Relaxed structures from a DFT study of the recoil ejection of O from the surface of initially bare Ru(0001), then modified (added O: 4.0 per nm²)

They can include metastable forms, forms that only their symmetry keeps from distorting, and reference structures, such as a clean host or a free molecule. Many lattices were held, and may come from another functional. Learned potentials proposed many of the starting structures, and made any amorphous part.

A slab (3 O and 60 Ru atoms), relaxed in r2SCAN with the first 24 atoms held:
63
Lattice="9.3427 0 0 -4.6713 8.091 0 0 0 23.6" pbc="T T F"
Ru 3.114 0 2
Ru 7.786 0 2
Ru 0.779 1.349 2
Ru 5.45 1.349 2
Ru -1.557 2.697 2
Ru 3.114 2.697 2
Ru 0.779 4.045 2
Ru 5.45 4.045 2
Ru -1.557 5.394 2
Ru 3.114 5.394 2
Ru -3.893 6.742 2
Ru 0.779 6.742 2
Ru 1.557 0 4.126
Ru 6.229 0 4.126
Ru -0.779 1.349 4.126
Ru 3.893 1.349 4.126
Ru 1.557 2.697 4.126
Ru 6.229 2.697 4.126
Ru -0.779 4.045 4.126
Ru 3.893 4.045 4.126
Ru -3.114 5.394 4.126
Ru 1.557 5.394 4.126
Ru -0.779 6.742 4.126
Ru 3.893 6.742 4.126
Ru 3.113 2.694 6.223
Ru -1.559 5.391 6.223
Ru 3.113 8.088 6.223
Ru 0.777 1.343 6.253
Ru 5.444 1.337 6.26
Ru 7.782 2.693 6.254
Ru 0.772 4.034 6.26
Ru 5.448 4.04 6.253
Ru 3.111 5.39 6.253
Ru 0.777 6.737 6.253
Ru 5.444 6.731 6.26
Ru -1.561 8.087 6.254
Ru 1.559 0.004 8.364
Ru 6.202 0 8.426
Ru 3.906 1.326 8.426
Ru -0.765 1.372 8.429
Ru 1.531 2.697 8.426
Ru 6.231 2.701 8.364
Ru -0.766 4.023 8.426
Ru 3.907 4.069 8.429
Ru 1.559 5.398 8.364
Ru 6.202 5.394 8.426
Ru 3.906 6.72 8.426
Ru -0.765 6.766 8.429
Ru 3.11 2.69 10.421
Ru -1.561 5.387 10.421
Ru 3.11 8.084 10.421
Ru 5.399 1.261 10.531
Ru 0.721 1.432 10.525
Ru -1.456 2.689 10.525
Ru 0.728 3.958 10.531
Ru 5.392 4.129 10.525
Ru 3.215 5.386 10.525
Ru 5.399 6.655 10.531
Ru 0.721 6.826 10.525
Ru -1.456 8.083 10.525
O 1.565 0.013 11.66
O 6.236 2.71 11.66
O 1.565 5.407 11.66
